Relaxed crystal structures

CsAcNb2O7 (P4/mmm), relaxed in HSE06:
{"group": "P4/mmm", "cell": {"a": 3.914, "c": 11.484}, "sites": [["Cs", "1a", 0, 0, 0], ["Ac", "1b", 0, 0, 0.5], ["Nb", "2h", 0.5, 0.5, 0.2983], ["O", "1d", 0.5, 0.5, 0.5], ["O", "2h", 0.5, 0.5, 0.1455], ["O", "4i", 0, 0.5, 0.333]]}

CsLaTa2O7 (P4/mmm), relaxed in HSE06:
{"group": "P4/mmm", "cell": {"a": 3.893, "c": 11.479}, "sites": [["Cs", "1a", 0, 0, 0], ["La", "1b", 0, 0, 0.5], ["Ta", "2h", 0.5, 0.5, 0.3036], ["O", "1d", 0.5, 0.5, 0.5], ["O", "2h", 0.5, 0.5, 0.1488], ["O", "4i", 0, 0.5, 0.3403]]}

NaLaTa2O7 (I-4m2), relaxed in HSE06:
{"group": "I-4m2", "cell": {"a": 3.882, "c": 21.458}, "sites": [["Na", "2c", 0, 0.5, 0.25], ["La", "2b", 0, 0, 0.5], ["Ta", "4e", 0, 0, 0.1054], ["O", "2a", 0, 0, 0], ["O", "4e", 0, 0, 0.1883], ["O", "4f", 0, 0.5, 0.0861], ["O", "4f", 0, 0.5, 0.915]]}

KScTa2O7 (I-4m2), relaxed in HSE06:
{"group": "I-4m2", "cell": {"a": 3.953, "c": 18.126}, "sites": [["Sc", "2c", 0, 0.5, 0.25], ["K", "2b", 0, 0, 0.5], ["Ta", "4e", 0, 0, 0.111], ["O", "2a", 0, 0, 0], ["O", "4e", 0, 0, 0.2186], ["O", "4f", 0, 0.5, 0.1244], ["O", "4f", 0, 0.5, 0.8967]]}

KLuTa2O7 (I-4m2), relaxed in HSE06:
{"group": "I-4m2", "cell": {"a": 3.977, "c": 18.814}, "sites": [["Lu", "2c", 0, 0.5, 0.25], ["K", "2b", 0, 0, 0.5], ["Ta", "4e", 0, 0, 0.1065], ["O", "2a", 0, 0, 0], ["O", "4e", 0, 0, 0.2103], ["O", "4f", 0, 0.5, 0.118], ["O", "4f", 0, 0.5, 0.8996]]}

RbLuTa2O7 (I-4m2), relaxed in HSE06:
{"group": "I-4m2", "cell": {"a": 4, "c": 18.813}, "sites": [["Lu", "2c", 0, 0.5, 0.25], ["Rb", "2b", 0, 0, 0.5], ["Ta", "4e", 0, 0, 0.1077], ["O", "2a", 0, 0, 0], ["O", "4e", 0, 0, 0.211], ["O", "4f", 0, 0.5, 0.1192], ["O", "4f", 0, 0.5, 0.8966]]}

KYTa2O7 (I-4m2), relaxed in HSE06:
{"group": "I-4m2", "cell": {"a": 3.982, "c": 19.052}, "sites": [["Y", "2c", 0, 0.5, 0.25], ["K", "2b", 0, 0, 0.5], ["Ta", "4e", 0, 0, 0.1049], ["O", "2a", 0, 0, 0], ["O", "4e", 0, 0, 0.2076], ["O", "4f", 0, 0.5, 0.1156], ["O", "4f", 0, 0.5, 0.9004]]}

KLuTa2O7 (I-4m2), relaxed in r2SCAN:
{"group": "I-4m2", "cell": {"a": 3.982, "c": 18.737}, "sites": [["Lu", "2c", 0, 0.5, 0.25], ["K", "2b", 0, 0, 0.5], ["Ta", "4e", 0, 0, 0.107], ["O", "2a", 0, 0, 0], ["O", "4e", 0, 0, 0.2114], ["O", "4f", 0, 0.5, 0.1183], ["O", "4f", 0, 0.5, 0.8992]]}

KLuNb2O7 (I-4m2), relaxed in HSE06:
{"group": "I-4m2", "cell": {"a": 3.976, "c": 18.737}, "sites": [["Lu", "2c", 0, 0.5, 0.25], ["K", "2b", 0, 0, 0.5], ["Nb", "4e", 0, 0, 0.1067], ["O", "2a", 0, 0, 0], ["O", "4e", 0, 0, 0.2104], ["O", "4f", 0, 0.5, 0.1184], ["O", "4f", 0, 0.5, 0.8994]]}

LiLaTa2O7 (I-4m2), relaxed in HSE06:
{"group": "I-4m2", "cell": {"a": 3.864, "c": 19.957}, "sites": [["Li", "2c", 0, 0.5, 0.25], ["La", "2b", 0, 0, 0.5], ["Ta", "4e", 0, 0, 0.1143], ["O", "2a", 0, 0, 0], ["O", "4e", 0, 0, 0.2034], ["O", "4f", 0, 0.5, 0.0935], ["O", "4f", 0, 0.5, 0.9085]]}
